Relaxed point defects in Se2Zr2N2Zn (R3m)

Each is one defect in a periodic cell, named by the atoms that it adds and removes. Nearby atoms may have rearranged, and its site needn't be the most stable one. Unless it was free, the lattice is the bulk crystal's, which may come from another functional.

Zr in place of one N atom (N13Se14Zn7Zr15, charge +2, atomic moments summing to 0.6 μB), loosely relaxed in r2SCAN:
49
Lattice="-9.2668 -3.2101 0 -7.4134 6.4202 0 -1.8534 -1.07 -10.1788" pbc="T T T"
Se -11.051 -4.214 -10.131
Se -9.273 -1.069 -10.115
Se -12.98 -1.04 -10.136
Se -11.13 2.038 -10.101
Se -7.402 2.116 -10.143
Se -14.86 2.156 -10.134
Se -5.645 -1.01 -10.012
Zr -9.255 -3.186 -8.256
Zr -14.836 0.018 -8.331
Zr -11.131 -0.043 -8.268
Zr -7.447 0.02 -8.271
Zr -3.738 0.091 -8.292
Zr -13.074 3.18 -8.287
Zr -9.171 3.173 -8.304
N -11.122 -2.15 -7.789
N -7.432 -2.148 -7.791
N -12.98 1.047 -7.816
N -9.275 1.055 -7.805
N -5.572 1.112 -7.815
N -7.425 4.296 -7.809
N -3.742 -0.069 -6.132
N -11.125 -0.018 -6.057
N -7.424 0.01 -6.061
N -12.921 3.241 -6.124
N -9.347 3.225 -6.143
N -5.573 3.22 -6.061
N -9.243 -3.195 -6.047
Zr -12.975 1.061 -5.763
Zr -9.3 1.072 -5.751
Zr -5.578 1.069 -5.763
Zr -11.128 -2.169 -5.727
Zr -7.395 -2.124 -5.736
Zr -7.414 4.275 -5.738
Zr -11.127 4.284 -5.642
Se -9.208 5.307 -3.754
Se -3.701 2.191 -3.571
Se -5.601 -1.11 -3.541
Se -9.259 -1.003 -3.505
Se -14.732 2.117 -3.534
Se -11.134 2.11 -3.52
Se -7.328 2.102 -3.539
Zn -9.109 -3.155 -2.495
Zn -3.806 0.074 -2.486
Zn -9.213 3.035 -2.463
Zn -11.138 -0.041 -2.284
Zn -7.401 0 -2.265
Zn -12.924 3.218 -2.277
Zn -5.554 3.227 -2.293
Zr -9.312 5.367 -0.973

Zr in place of one N atom (N13Se14Zn7Zr15, charge +4, atomic moments summing to 0.6 μB), loosely relaxed in r2SCAN:
49
Lattice="-9.2668 -3.2101 0 -7.4134 6.4202 0 -1.8534 -1.07 -10.1788" pbc="T T T"
Se -9.276 -1.059 -10.105
Se -12.993 -1.034 -10.132
Se -5.721 -0.976 -10.124
Se -7.401 2.133 -10.132
Se -14.872 2.15 -10.128
Zr -9.242 -3.176 -8.258
Zr -11.136 -0.052 -8.281
Zr -14.834 0.012 -8.336
Zr -7.472 0.043 -8.265
Zr -3.752 0.104 -8.311
Zr -13.097 3.182 -8.309
Zr -9.161 3.179 -8.307
N -11.138 -2.167 -7.802
N -7.423 -2.13 -7.786
N -12.97 1.085 -7.834
N -9.306 1.103 -7.807
N -5.569 1.082 -7.813
N -7.434 4.301 -7.811
N -3.726 -0.092 -6.123
N -11.133 -0.03 -6.072
N -7.451 0.024 -6.066
N -5.563 3.22 -6.078
N -12.9 3.265 -6.148
N -9.353 3.271 -6.121
N -9.257 -3.194 -6.027
Zr -12.971 1.07 -5.778
Zr -5.58 1.069 -5.755
Zr -11.133 -2.163 -5.743
Zr -7.402 -2.11 -5.728
Zr -9.317 1.089 -5.743
Zr -7.404 4.281 -5.743
Zr -11.145 4.282 -5.601
Se -7.29 2.095 -3.558
Se -3.687 2.155 -3.554
Se -5.596 -1.123 -3.525
Se -9.261 -0.984 -3.507
Se -14.714 2.097 -3.546
Se -11.165 2.094 -3.543
Se -9.169 5.269 -3.494
Zn -9.007 -3.098 -2.505
Zn -3.847 0.071 -2.466
Zn -9.212 2.898 -2.496
Zn -11.143 -0.047 -2.281
Zn -7.403 0.008 -2.26
Zn -12.93 3.206 -2.268
Zn -5.532 3.216 -2.285
Zr -9.305 5.356 -0.827
Se -9.285 3.021 -0.06
Se -9.131 -3.094 -0.049

Zr in place of one N atom (N13Se14Zn7Zr15, charge +6, atomic moments summing to 0.7 μB), loosely relaxed in r2SCAN:
49
Lattice="-9.2668 -3.2101 0 -7.4134 6.4202 0 -1.8534 -1.07 -10.1788" pbc="T T T"
Se -9.19 -1.149 -10.103
Se -12.959 -1.05 -10.083
Se -7.362 2.153 -10.1
Se -9.281 5.282 -10.047
Zr -12.647 2.963 -9.433
Zr -14.801 -0.018 -8.359
Zr -11.08 -0.047 -8.362
Zr -9.288 -3.196 -8.308
Zr -7.451 -0.029 -8.311
Zr -3.78 -0.046 -8.348
Zr -9.181 3.226 -8.323
N -11.187 -2.166 -7.88
N -5.613 0.943 -7.855
N -9.319 1.159 -7.877
N -16.552 1.108 -7.838
N -12.977 1.423 -7.736
N -11.461 4.026 -7.62
N -7.329 -2.192 -7.545
Zr -13.188 3.257 -6.712
N -5.494 3.018 -6.17
N -9.443 -3.19 -6.079
N -11.062 -0.073 -6.137
N -3.713 -0.016 -6.106
N -7.607 0.11 -6.064
N -9.124 3.346 -6.112
Zr -11.207 -2.153 -5.821
Zr -5.642 0.962 -5.791
Zr -9.356 1.194 -5.817
Zr -7.265 4.297 -5.786
Zr -12.963 0.592 -5.596
Zr -10.705 4.487 -5.5
Zr -7.999 -1.836 -5.435
Se -14.573 2.3 -4.165
Se -11.184 2.197 -3.777
Se -5.552 -1.125 -3.744
Se -7.268 2.163 -3.591
Se -3.68 2.147 -3.402
Se -9.109 5.407 -3.45
Se -9.299 -0.897 -3.245
Zn -9.241 3.139 -2.627
Zn -3.701 -0.069 -2.421
Zn -13.033 3.211 -2.441
Zn -7.311 0.094 -2.267
Zn -11.245 0.151 -2.213
Zn -5.569 3.056 -2.204
Zn -9.414 -2.967 -2.117
Se -8.86 2.918 -0.314
Se -3.744 0.035 -0.095
Se -13.083 3.161 -0.138

Zr in place of one N atom (N13Se14Zn7Zr15, charge -2, atomic moments summing to 2.2 μB), loosely relaxed in r2SCAN:
49
Lattice="-9.2668 -3.2101 0 -7.4134 6.4202 0 -1.8534 -1.07 -10.1788" pbc="T T T"
Se -5.567 -1.108 -10.151
Se -14.762 2.165 -10.062
Se -11.145 2.181 -10.13
Zr -9.284 -3.222 -8.404
Zr -14.835 -0.051 -8.408
Zr -11.102 0.008 -8.417
Zr -7.443 0.009 -8.409
Zr -3.722 0.016 -8.416
Zr -9.249 3.225 -8.408
Zr -12.954 3.215 -8.143
N -11.118 -2.136 -7.939
N -7.479 -2.108 -7.898
N -12.986 0.97 -7.912
N -5.595 1.003 -7.923
N -9.293 1.101 -7.921
N -11.034 4.326 -7.899
N -7.366 4.273 -7.926
N -9.384 -3.273 -6.158
N -11.029 -0.068 -6.158
N -3.703 0.144 -6.159
N -5.646 3.053 -6.157
N -7.512 0.108 -6.144
N -9.121 3.211 -6.15
Zr -11.129 -2.139 -5.876
Zr -7.724 -1.984 -5.87
Zr -12.982 0.688 -5.888
Zr -5.619 0.976 -5.853
Zr -9.321 1.141 -5.858
Zr -7.328 4.269 -5.865
Zr -10.787 4.487 -5.869
Zr -12.925 3.184 -4.877
Se -9.29 -1.049 -3.551
Se -3.698 2.104 -3.521
Se -7.424 2.169 -3.507
Se -9.261 5.37 -3.5
Se -5.582 -0.985 -3.382
Se -14.87 2.113 -3.362
Se -11.023 2.143 -3.304
Zn -9.288 -3.135 -2.34
Zn -11.163 -0.041 -2.337
Zn -3.664 -0.024 -2.277
Zn -7.498 0.051 -2.345
Zn -5.54 3.137 -2.343
Zn -9.183 3.284 -2.246
Zn -12.974 3.221 -2.117
Se -9.278 -3.2 -0.038
Se -11.116 -0.015 -0.037
Se -7.425 0.004 -0.04
Se -5.572 3.201 -0.037

Zr in place of one N atom (N13Se14Zn7Zr15, charge -4, atomic moments summing to 0.8 μB), loosely relaxed in r2SCAN:
49
Lattice="-9.2668 -3.2101 0 -7.4134 6.4202 0 -1.8534 -1.07 -10.1788" pbc="T T T"
Se -5.569 -1.125 -10.132
Se -14.745 2.171 -10.079
Se -11.16 2.183 -10.135
Zr -9.272 -3.226 -8.384
Zr -14.82 -0.029 -8.376
Zr -11.098 0.034 -8.387
Zr -7.431 0.013 -8.382
Zr -3.726 0.022 -8.392
Zr -9.241 3.227 -8.393
N -11.111 -2.135 -7.958
Zr -12.956 3.235 -8.025
N -7.497 -2.105 -7.872
N -12.979 0.993 -7.868
N -5.581 1.011 -7.939
N -9.285 1.11 -7.938
N -11.025 4.322 -7.895
N -7.364 4.264 -7.939
N -9.407 -3.292 -6.161
N -11.009 -0.037 -6.157
N -7.484 0.135 -6.15
N -3.688 0.134 -6.162
N -5.66 3.071 -6.154
N -9.115 3.2 -6.158
Zr -11.13 -2.124 -5.902
Zr -10.757 4.479 -5.853
Zr -7.789 -1.952 -5.843
Zr -12.969 0.643 -5.845
Zr -5.593 0.989 -5.842
Zr -9.298 1.129 -5.836
Zr -7.337 4.262 -5.842
Zr -12.94 3.229 -4.83
Se -5.613 -0.819 -3.557
Se -14.976 2.018 -3.575
Se -9.279 -1.098 -3.487
Se -10.916 2.025 -3.52
Se -3.68 2.118 -3.47
Se -7.436 2.18 -3.488
Se -9.324 5.369 -3.462
Zn -9.256 -3.231 -2.35
Zn -11.138 -0.016 -2.305
Zn -3.751 -0.034 -2.255
Zn -7.478 0.05 -2.332
Zn -9.256 3.242 -2.26
Zn -5.541 3.168 -2.345
Zn -12.969 3.2 -2.167
Se -9.269 -3.207 -0.043
Se -11.111 0.001 -0.014
Se -7.414 0.002 -0.027
Se -5.553 3.214 -0.038

Zr in place of one Se atom (N14Se13Zn7Zr15, charge +2), loosely relaxed in r2SCAN:
49
Lattice="-9.2668 -3.2101 0 -7.4134 6.4202 0 -1.8534 -1.07 -10.1788" pbc="T T T"
Zr -11.166 0.032 -8.407
Zr -12.941 3.21 -8.354
Zr -9.145 -3.21 -8.334
Zr -14.876 0.01 -8.317
Zr -7.461 -0.02 -8.296
Zr -3.921 -0.036 -8.312
Zr -9.324 3.192 -8.32
N -11.165 -2.324 -8.234
N -12.995 1.066 -7.879
N -9.323 1.052 -7.882
N -11.099 4.285 -7.874
N -7.442 4.292 -7.905
N -7.337 -2.13 -7.847
N -5.719 1.097 -7.842
N -9.287 -3.173 -6.157
N -11.148 -0.09 -6.169
N -7.506 -0.044 -6.068
N -3.791 0.02 -6.137
N -12.943 3.193 -6.118
N -9.275 3.177 -6.14
N -5.606 3.211 -6.125
Zr -11.172 -2.201 -5.998
Zr -7.396 -2.183 -5.76
Zr -9.326 1.045 -5.806
Zr -13.013 1.053 -5.769
Zr -5.631 1.076 -5.757
Zr -11.118 4.282 -5.756
Zr -7.453 4.291 -5.778
Se -14.854 2.11 -3.672
Se -9.274 5.333 -3.746
Se -5.54 -1.101 -3.573
Se -11.07 2.099 -3.6
Se -7.47 2.1 -3.593
Se -3.75 2.093 -3.616
Se -9.308 -1.442 -3.183
Zn -7.459 -0.056 -2.541
Zn -11.142 -0.033 -2.544
Zn -13.001 3.137 -2.501
Zn -5.585 3.194 -2.495
Zn -3.617 -0.045 -2.436
Zn -9.257 3.317 -2.412
Zr -9.373 -1.543 -0.39
Zn -15.395 2.43 -0.319
Se -3.707 0.008 -0.084
Se -11.302 0.103 -0.127
Se -7.365 0.056 -0.128
Se -12.95 3.193 -0.119
Se -5.619 3.251 -0.121
Se -9.277 3.241 -0.049

Zr in place of one Se atom (N14Se13Zn7Zr15, charge +4), loosely relaxed in r2SCAN:
49
Lattice="-9.2668 -3.2101 0 -7.4134 6.4202 0 -1.8534 -1.07 -10.1788" pbc="T T T"
Zr -11.18 0.04 -8.384
Zr -12.946 3.227 -8.376
Zr -9.186 -3.2 -8.279
Zr -7.428 0.017 -8.299
Zr -14.891 0.053 -8.319
Zr -9.322 3.175 -8.307
N -11.192 -2.251 -8.168
Zr -3.883 -0.001 -8.24
N -7.369 -2.107 -7.868
N -9.305 1.032 -7.882
N -12.999 1.055 -7.878
N -11.08 4.331 -7.884
N -7.481 4.341 -7.913
N -5.674 1.13 -7.845
N -9.286 -3.115 -6.156
N -11.141 -0.082 -6.152
N -7.47 -0.011 -6.075
N -3.795 0.055 -6.147
N -12.931 3.214 -6.15
N -9.275 3.168 -6.145
N -5.638 3.261 -6.135
Zr -11.175 -2.169 -5.868
Zr -7.368 -2.148 -5.774
Zr -13.025 1.085 -5.763
Zr -9.314 1.051 -5.798
Zr -11.105 4.293 -5.761
Zr -7.474 4.321 -5.76
Zr -5.64 1.128 -5.745
Se -9.268 5.385 -3.751
Se -14.862 2.166 -3.682
Se -5.518 -1.083 -3.593
Se -3.76 2.107 -3.628
Se -11.063 2.172 -3.603
Se -7.47 2.172 -3.594
Se -9.319 -1.351 -3.235
Zn -7.389 0.021 -2.62
Zn -11.221 0.061 -2.579
Zn -13.007 3.162 -2.495
Zn -5.58 3.256 -2.502
Zn -3.631 -0.03 -2.42
Zn -9.258 3.362 -2.386
Zr -9.334 -1.425 -0.652
Zn -15.392 2.506 -0.344
Se -7.344 0.03 -0.186
Se -11.294 0.067 -0.156
Se -3.662 0.04 -0.064
Se -12.952 3.203 -0.111
Se -5.63 3.309 -0.126
Se -9.265 3.247 -0.029

Zr in place of one Se atom (N14Se13Zn7Zr15, charge +6), loosely relaxed in r2SCAN:
49
Lattice="-9.2668 -3.2101 0 -7.4134 6.4202 0 -1.8534 -1.07 -10.1788" pbc="T T T"
Se -5.559 -1.194 -10.137
Se -7.346 2.084 -10.104
Se -11.078 2.169 -10.119
Zr -11.127 0.036 -8.369
Zr -7.346 -0.074 -8.28
Zr -9.178 3.067 -8.274
Zr -12.8 3.189 -8.285
N -11.064 -2.308 -8.155
Zr -14.844 -0.113 -8.213
Zr -3.807 -0.077 -8.248
Zr -9.139 -3.293 -8.082
N -13.039 1.048 -7.897
N -10.929 4.275 -7.855
N -7.322 -2.287 -7.839
N -9.245 0.949 -7.818
N -5.585 0.992 -7.768
N -7.364 4.263 -7.767
N -11.143 -0.1 -6.131
N -3.689 -0.019 -6.113
N -9.195 3.059 -6.07
N -5.546 3.11 -6.073
N -12.797 3.172 -6.11
N -7.401 -0.114 -6.033
N -9.248 -3.165 -5.912
Zr -11.175 -2.181 -5.834
Zr -12.964 1.017 -5.781
Zr -9.246 0.956 -5.759
Zr -7.235 -2.206 -5.741
Zr -5.558 1 -5.677
Zr -10.993 4.22 -5.744
Zr -7.377 4.153 -5.674
Se -14.658 1.975 -3.705
Zn -9.225 -3.225 -3.593
Se -5.442 -1.112 -3.571
Se -3.715 2.052 -3.556
Se -7.406 2.219 -3.544
Se -9.353 5.22 -3.546
Se -11.219 2.235 -3.345
Se -9.269 -0.913 -3.219
Zn -7.132 0.119 -2.536
Zn -11.385 0.116 -2.367
Zn -3.626 0.006 -2.278
Zn -9.26 3.108 -2.26
Zn -5.547 3.148 -2.271
Zn -13.141 3.303 -2.253
Zr -9.007 -1.329 -0.549
Se -14.802 3.114 -0.478
Se -7.294 0.392 -0.176
Se -11.226 -0.068 -0.014

Zr in place of one Se atom (N14Se13Zn7Zr15, charge -2), loosely relaxed in r2SCAN:
49
Lattice="-9.2668 -3.2101 0 -7.4134 6.4202 0 -1.8534 -1.07 -10.1788" pbc="T T T"
Zr -11.115 0.013 -8.402
Zr -9.13 -3.249 -8.29
Zr -3.828 -0.059 -8.308
Zr -7.415 0.048 -8.31
Zr -14.852 0.101 -8.322
Zr -12.994 3.214 -8.34
Zr -9.292 3.243 -8.258
N -11.129 -2.253 -8.221
N -7.335 -2.046 -7.882
N -12.923 1.028 -7.921
N -9.268 1.081 -7.886
N -5.637 1.126 -7.896
N -7.464 4.222 -7.868
N -11.141 4.259 -7.868
N -9.276 -3.114 -6.111
Zr -11.146 -2.195 -6.055
N -11.137 -0.039 -6.148
N -7.458 0.018 -6.08
N -3.781 0.043 -6.115
N -12.916 3.248 -6.107
N -9.261 3.186 -6.074
N -5.584 3.211 -6.113
Zr -7.384 -2.197 -5.804
Zr -9.3 1.036 -5.813
Zr -13.006 1.088 -5.835
Zr -5.589 1.074 -5.824
Zr -11.09 4.286 -5.772
Zr -7.392 4.315 -5.79
Se -14.801 2.16 -3.706
Se -9.239 5.415 -3.703
Se -11.107 2.195 -3.564
Se -7.429 2.215 -3.567
Se -3.737 2.156 -3.588
Se -5.527 -1.035 -3.544
Se -9.245 -1.218 -3.312
Zn -11.12 0.032 -2.529
Zn -7.414 0.07 -2.498
Zn -3.593 0.018 -2.423
Zn -13.054 3.211 -2.419
Zn -5.538 3.287 -2.439
Zn -9.277 3.361 -2.431
Zn -7.281 5.387 -0.767
Zr -9.269 -1.573 -0.336
Se -11.248 0.111 -0.156
Se -3.651 0.029 -0.079
Se -7.282 0.101 -0.127
Se -13.019 3.231 -0.059
Se -9.245 3.301 -0.075
Se -5.61 3.336 -0.092

Zr in place of one Se atom (N14Se13Zn7Zr15, charge -4), loosely relaxed in r2SCAN:
49
Lattice="-9.2668 -3.2101 0 -7.4134 6.4202 0 -1.8534 -1.07 -10.1788" pbc="T T T"
Se -11.043 1.898 -10.135
Zr -9.259 -3.188 -8.341
Zr -11.086 -0.004 -8.262
Zr -7.38 0.023 -8.289
Zr -14.823 0.086 -8.315
Zr -3.726 0.135 -8.323
Zr -9.161 3.145 -8.256
Zr -12.962 3.218 -8.312
N -11.026 4.314 -8.177
N -11.075 -2.146 -7.932
N -7.372 -2.111 -7.901
N -5.604 1.195 -7.856
N -7.402 4.275 -7.895
N -12.938 1.041 -7.844
N -9.201 0.953 -7.811
N -9.18 -3.106 -6.192
N -11.117 -0.005 -6.071
N -3.765 0.095 -6.143
N -9.217 3.138 -6.07
N -12.851 3.281 -6.141
N -7.355 0.016 -6.045
N -14.853 0.082 -6.049
Zr -10.991 4.342 -6.006
Zr -11.095 -2.184 -5.841
Zr -7.33 -2.167 -5.825
Zr -12.952 1.075 -5.764
Zr -5.539 1.122 -5.794
Zr -7.418 4.333 -5.808
Zr -9.231 1.011 -5.745
Se -9.187 5.515 -4.009
Se -11.104 2.101 -3.599
Se -14.799 2.244 -3.589
Se -3.734 2.176 -3.598
Se -9.209 -1.03 -3.529
Se -5.558 -0.96 -3.532
Se -7.531 2.306 -3.425
Zn -11.147 -0.062 -2.386
Zn -12.905 3.227 -2.415
Zn -5.527 3.256 -2.409
Zn -7.396 0.134 -2.347
Zn -9.494 3.487 -2.331
Zn -3.582 -1.07 -2.12
Zn -8.883 -2.986 -1.825
Zr -8.899 5.496 -0.233
Se -3.797 0.279 -0.104
Se -12.958 3.227 -0.055
Se -5.586 3.327 -0.055
Se -11.092 0.024 -0.044
Se -7.412 -0.01 -0.015

Zr in place of one Se atom (N14Se13Zn7Zr15, charge +3, atomic moments summing to 0.7 μB), loosely relaxed in r2SCAN:
49
Lattice="-9.2668 -3.2101 0 -7.4134 6.4202 0 -1.8534 -1.07 -10.1788" pbc="T T T"
Zr -11.168 0.031 -8.386
Zr -12.94 3.192 -8.367
Zr -9.178 -3.223 -8.309
Zr -14.89 0.01 -8.317
Zr -7.438 -0.029 -8.308
Zr -3.879 -0.044 -8.311
Zr -9.324 3.166 -8.318
N -11.17 -2.267 -8.18
N -7.356 -2.146 -7.858
N -13.005 1.038 -7.87
N -9.301 1.024 -7.882
N -5.684 1.085 -7.852
N -11.092 4.291 -7.881
N -7.464 4.303 -7.904
N -9.28 -3.156 -6.162
N -11.139 -0.112 -6.15
N -3.794 0.026 -6.159
N -7.49 -0.048 -6.074
N -12.933 3.183 -6.134
N -9.27 3.157 -6.146
N -5.622 3.217 -6.128
Zr -11.178 -2.206 -5.911
Zr -7.375 -2.181 -5.766
Zr -13.016 1.049 -5.761
Zr -9.319 1.03 -5.803
Zr -5.638 1.083 -5.759
Zr -11.108 4.272 -5.759
Zr -7.462 4.292 -5.764
Se -9.277 5.344 -3.753
Se -14.86 2.143 -3.668
Se -5.526 -1.093 -3.587
Se -11.072 2.121 -3.603
Se -7.472 2.127 -3.595
Se -3.761 2.078 -3.626
Se -9.311 -1.436 -3.172
Zn -11.176 -0.014 -2.567
Zn -7.427 -0.029 -2.555
Zn -12.999 3.155 -2.489
Zn -5.587 3.22 -2.503
Zn -3.617 -0.046 -2.419
Zn -9.265 3.312 -2.398
Zr -9.408 -1.543 -0.49
Zn -15.394 2.448 -0.316
Se -7.38 0.014 -0.14
Se -3.698 0.01 -0.067
Se -11.307 0.113 -0.146
Se -12.952 3.179 -0.104
Se -5.627 3.257 -0.126
Se -9.267 3.221 -0.043

Zr in place of one Se atom (N14Se13Zn7Zr15, charge +5, atomic moments summing to 0.6 μB), loosely relaxed in r2SCAN:
49
Lattice="-9.2668 -3.2101 0 -7.4134 6.4202 0 -1.8534 -1.07 -10.1788" pbc="T T T"
Se -5.553 -1.205 -10.142
Se -7.367 2.035 -10.096
Se -11.058 2.169 -10.135
Zr -11.109 0.055 -8.367
Zr -7.35 -0.066 -8.282
Zr -3.784 -0.074 -8.293
Zr -9.174 3.088 -8.28
Zr -12.786 3.193 -8.287
Zr -14.848 -0.111 -8.236
Zr -9.112 -3.264 -8.128
N -11.042 -2.293 -8.144
N -13.04 1.07 -7.896
N -10.931 4.276 -7.85
N -7.299 -2.28 -7.833
N -9.244 0.987 -7.801
N -5.576 0.995 -7.78
N -7.354 4.276 -7.777
N -11.139 -0.086 -6.129
N -3.687 -0.013 -6.117
N -9.181 3.091 -6.065
N -5.535 3.111 -6.087
N -12.795 3.187 -6.108
N -7.411 -0.106 -6.033
N -9.235 -3.165 -5.936
Zr -11.162 -2.177 -5.885
Zr -12.957 1.023 -5.79
Zr -7.239 -2.196 -5.736
Zr -9.246 0.979 -5.745
Zr -5.555 1.002 -5.69
Zr -10.992 4.236 -5.741
Zr -7.36 4.171 -5.689
Se -14.661 1.976 -3.721
Zn -9.234 -3.22 -3.613
Se -5.475 -1.092 -3.555
Se -3.725 2.062 -3.557
Se -7.396 2.186 -3.537
Se -9.362 5.216 -3.538
Se -11.215 2.233 -3.388
Se -9.253 -0.927 -3.2
Zn -11.347 0.097 -2.392
Zn -7.154 0.112 -2.414
Zn -3.64 0.012 -2.287
Zn -9.258 3.095 -2.278
Zn -5.55 3.152 -2.265
Zn -13.118 3.301 -2.252
Se -14.787 3.097 -0.516
Zr -9.168 -1.493 -0.442
Se -7.336 0.219 -0.056
Se -11.242 0.052 -0.035

Zr in place of one Se atom (N14Se13Zn7Zr15, charge -1, atomic moments summing to 0.6 μB), loosely relaxed in r2SCAN:
49
Lattice="-9.2668 -3.2101 0 -7.4134 6.4202 0 -1.8534 -1.07 -10.1788" pbc="T T T"
Zr -11.159 0.056 -8.397
Zr -9.174 -3.219 -8.314
Zr -7.433 0.018 -8.289
Zr -3.87 -0.025 -8.288
Zr -14.872 0.06 -8.306
Zr -12.965 3.234 -8.337
Zr -9.322 3.229 -8.299
N -11.152 -2.239 -8.238
N -7.358 -2.097 -7.883
N -12.996 1.055 -7.907
N -9.277 1.061 -7.9
N -5.667 1.123 -7.884
N -11.131 4.267 -7.886
N -7.462 4.251 -7.908
N -11.163 -0.04 -6.159
N -9.278 -3.129 -6.135
N -7.489 0.005 -6.076
N -3.792 0.058 -6.106
N -12.94 3.239 -6.11
N -9.281 3.195 -6.117
N -5.61 3.235 -6.114
Zr -11.156 -2.196 -6.042
Zr -7.395 -2.186 -5.799
Zr -9.322 1.039 -5.827
Zr -13.008 1.072 -5.819
Zr -5.612 1.067 -5.8
Zr -11.106 4.287 -5.781
Zr -7.442 4.301 -5.808
Se -14.859 2.164 -3.667
Se -9.263 5.394 -3.718
Se -5.543 -1.044 -3.555
Se -3.744 2.144 -3.602
Se -11.096 2.181 -3.582
Se -7.463 2.177 -3.587
Se -9.291 -1.282 -3.269
Zn -11.137 0.034 -2.526
Zn -7.441 0.025 -2.51
Zn -13.034 3.19 -2.48
Zn -5.568 3.248 -2.495
Zn -3.611 0.001 -2.429
Zn -9.259 3.365 -2.408
Zn -15.555 2.445 -0.477
Zr -9.321 -1.527 -0.345
Se -3.665 0.03 -0.083
Se -11.294 0.126 -0.144
Se -7.323 0.1 -0.134
Se -13.005 3.215 -0.102
Se -9.278 3.268 -0.056
Se -5.615 3.292 -0.129

Zr in place of one Se atom (N14Se13Zn7Zr15, charge -3, atomic moments summing to 0.6 μB), relaxed in r2SCAN:
49
Lattice="-9.2668 -3.2101 0 -7.4134 6.4202 0 -1.8534 -1.07 -10.1788" pbc="T T T"
Se -11.049 1.902 -10.125
Zr -9.222 -3.169 -8.325
Zr -11.1 -0.015 -8.266
Zr -7.385 0.02 -8.286
Zr -14.835 0.084 -8.328
Zr -3.75 0.152 -8.33
Zr -9.173 3.113 -8.259
Zr -12.951 3.215 -8.324
N -10.996 4.346 -8.2
N -11.075 -2.176 -7.93
N -7.347 -2.11 -7.891
N -5.613 1.189 -7.859
N -7.426 4.315 -7.908
N -9.208 0.943 -7.809
N -12.952 1.037 -7.847
N -9.18 -3.107 -6.183
N -3.769 0.083 -6.158
N -11.123 -0.009 -6.076
N -14.864 0.086 -6.071
N -9.211 3.139 -6.082
N -12.843 3.286 -6.141
N -7.356 0.008 -6.041
Zr -10.99 4.334 -5.997
Zr -11.099 -2.181 -5.833
Zr -7.319 -2.162 -5.809
Zr -12.954 1.07 -5.766
Zr -5.542 1.124 -5.788
Zr -7.422 4.335 -5.806
Zr -9.238 1.002 -5.738
Se -9.193 5.515 -3.993
Se -11.092 2.112 -3.602
Se -14.801 2.242 -3.575
Se -3.732 2.177 -3.616
Se -9.218 -1.053 -3.511
Se -5.565 -0.951 -3.535
Se -7.523 2.303 -3.433
Zn -11.151 -0.056 -2.396
Zn -7.408 0.138 -2.352
Zn -12.902 3.23 -2.42
Zn -5.521 3.247 -2.414
Zn -9.472 3.477 -2.342
Zn -3.603 -1.09 -2.128
Zn -8.788 -2.939 -1.725
Zr -8.914 5.499 -0.268
Se -3.804 0.272 -0.115
Se -12.956 3.232 -0.054
Se -5.59 3.319 -0.054
Se -11.104 0.034 -0.044
Se -7.42 -0.013 -0.016

Zr in place of one Zn atom (N14Se14Zn6Zr15, charge +2), loosely relaxed in r2SCAN:
49
Lattice="-9.2668 -3.2101 0 -7.4134 6.4202 0 -1.8534 -1.07 -10.1788" pbc="T T T"
Se -11.109 -4.274 -10.177
Se -12.983 -1.052 -10.172
Se -5.568 -1.082 -10.177
Se -11.135 2.148 -10.168
Zr -9.304 -3.192 -8.366
Zr -14.832 -0.032 -8.368
Zr -11.119 0.007 -8.404
Zr -7.413 -0.003 -8.408
Zr -3.707 0.009 -8.4
Zr -12.944 3.23 -8.351
Zr -9.265 3.207 -8.405
N -7.412 -2.173 -7.888
N -11.129 -2.13 -7.869
N -12.999 1.089 -7.883
N -9.263 1.065 -7.889
N -5.567 1.063 -7.875
N -11.114 4.283 -7.87
N -7.397 4.289 -7.891
N -9.289 -3.212 -6.117
N -11.13 0.01 -6.13
N -7.418 -0.018 -6.131
N -3.712 0.004 -6.119
N -12.959 3.219 -6.068
N -9.259 3.202 -6.129
N -5.567 3.203 -6.114
Zr -9.262 1.058 -5.851
Zr -11.135 -2.131 -5.822
Zr -7.435 -2.143 -5.847
Zr -12.979 1.059 -5.843
Zr -5.568 1.073 -5.83
Zr -11.094 4.294 -5.836
Zr -7.426 4.277 -5.846
Se -9.255 -1.091 -3.554
Se -5.574 -0.92 -3.56
Se -14.925 2.083 -3.559
Se -3.683 2.17 -3.553
Se -10.988 2.073 -3.535
Se -7.39 2.137 -3.536
Se -9.285 5.339 -3.528
Zr -12.957 3.207 -2.462
Zn -9.366 -3.164 -2.298
Zn -11.099 -0.126 -2.291
Zn -7.54 0.059 -2.297
Zn -3.616 0.086 -2.3
Zn -5.545 3.08 -2.291
Zn -9.13 3.27 -2.284
Se -7.409 -0.015 -0.001
Se -12.974 3.206 -0.034
Se -5.558 3.23 0.001
